Relaxed crystal structures

Li2ZrF6 (P21/c), relaxed in r2SCAN:
{"group": "P2_1/c", "cell": {"a": 7.442, "b": 4.905, "c": 10.902, "beta": 107.04}, "sites": [["Li", "4e", 0.0369, 0.0337, 0.1603], ["Li", "4e", 0.4079, 0.0025, 0.8057], ["Zr", "4e", 0.2547, 0.0117, 0.5015], ["F", "4e", 0.0454, 0.7289, 0.043], ["F", "4e", 0.1024, 0.6346, 0.8238], ["F", "4e", 0.2471, 0.1392, 0.9018], ["F", "4e", 0.2491, 0.2576, 0.1544], ["F", "4e", 0.3993, 0.729, 0.1543], ["F", "4e", 0.4549, 0.6862, 0.9261]]}

HgBe2F6 (C2/c), relaxed in r2SCAN:
{"group": "C2/c", "cell": {"a": 10.519, "b": 8.867, "c": 5.133, "beta": 107.46}, "sites": [["Hg", "4e", 0, 0.8459, 0.25], ["Be", "8f", 0.2807, 0.0773, 0.2812], ["F", "8f", 0.1263, 0.0662, 0.1849], ["F", "8f", 0.323, 0.2443, 0.3086], ["F", "8f", 0.3377, 0.0055, 0.06]]}

Na2HfF6 (P21/c), relaxed in r2SCAN:
{"group": "P2_1/c", "cell": {"a": 7.445, "b": 5.481, "c": 11.813, "beta": 108.21}, "sites": [["Na", "4e", 0.0436, 0.0235, 0.1545], ["Na", "4e", 0.4281, -0.0241, 0.8111], ["Hf", "4e", 0.2517, 0.0207, 0.5005], ["F", "4e", 0.0313, 0.7038, 0.0321], ["F", "4e", 0.0999, 0.6167, 0.8378], ["F", "4e", 0.2557, 0.1688, 0.9093], ["F", "4e", 0.2769, 0.2673, 0.1469], ["F", "4e", 0.3749, 0.72, 0.1334], ["F", "4e", 0.4461, 0.6507, 0.9281]]}

Na2HfF6 (P21/c), relaxed in r2SCAN:
{"group": "P2_1/c", "cell": {"a": 5.506, "b": 5.419, "c": 16.219, "beta": 100.73}, "sites": [["Na", "4e", 0.6793, 0.504, 0.0942], ["Na", "4e", 0.7659, 0.0165, 0.2417], ["Hf", "4e", 0.1915, 0.0632, 0.0993], ["F", "4e", 0.8533, 0.1518, 0.0128], ["F", "4e", 0.3231, 0.3078, 0.0265], ["F", "4e", 0.4723, 0.8277, 0.1303], ["F", "4e", 0.4429, 0.2567, 0.1852], ["F", "4e", -0.0177, 0.2665, 0.1664], ["F", "4e", 0.01, 0.7937, 0.1512]]}
